Relaxed point defects in TaTe4Cu3 (P3m1)

Each is one defect in a periodic cell, named by the atoms that it adds and removes. Nearby atoms may have rearranged, and its site needn't be the most stable one. Unless it was free, the lattice is the bulk crystal's, which may come from another functional.

One Te vacancy (Cu21Ta7Te27), relaxed in r2SCAN+rVV10:
55
Lattice="-7.7614 -6.7216 0 9.7018 -3.3608 0 0 0 14.515" pbc="T T T"
Ta -0.17 -7.161 0.314
Ta -3.706 -7.141 0.305
Ta 4.157 -6.361 0.305
Ta 5.821 -3.361 0.318
Ta 2.406 -3.289 0.314
Ta 9.251 -3.302 0.305
Ta -2.236 -2.994 0.314
Te 0 -4.481 1.605
Te 2.043 -7.797 1.932
Te -3.893 -4.592 1.932
Te 1.85 -1.054 1.932
Te -1.927 -7.946 2.216
Te 3.964 -4.418 2.216
Te 7.665 -4.44 2.216
Cu 0 -4.481 4.111
Cu 2.658 -8.256 4.618
Cu -5.821 -7.013 4.618
Cu -4.599 -4.896 4.618
Cu -1.627 -7.806 4.769
Cu 7.636 -4.771 4.769
Cu 3.693 -4.228 4.769
Te 1.83 -5.841 5.386
Te -2.092 -5.386 5.386
Te 0.262 -2.216 5.386
Te 0.341 -9.109 5.498
Te 5.523 -5.823 5.498
Te 3.838 -1.872 5.498
Cu 5.821 -3.361 6.642
Cu -0.247 -6.804 6.744
Cu 2.136 -3.534 6.744
Cu -1.888 -3.105 6.744
Cu 3.787 -7.473 6.757
Cu -7.063 -6.427 6.757
Cu -4.485 -6.265 6.757
Cu 1.835 -5.696 7.962
Cu -1.97 -5.462 7.962
Cu 0.135 -2.284 7.962
Cu 0.067 -8.995 8.063
Cu 5.759 -5.643 8.063
Cu 3.876 -2.166 8.063
Cu -5.821 -5.601 8.751
Te 5.821 -3.361 9.212
Te -0.069 -6.754 9.288
Te -3.692 -6.696 9.341
Te 3.764 -6.571 9.341
Te 2.003 -3.404 9.288
Te -1.934 -3.285 9.288
Te -0.072 -0.177 9.341
Te -0.111 -9.016 12.843
Te 5.83 -5.478 12.843
Te 3.983 -2.31 12.843
Te 1.929 -5.663 13.333
Te -1.988 -5.561 13.333
Te 0.059 -2.22 13.333
Te -5.821 -5.601 13.449
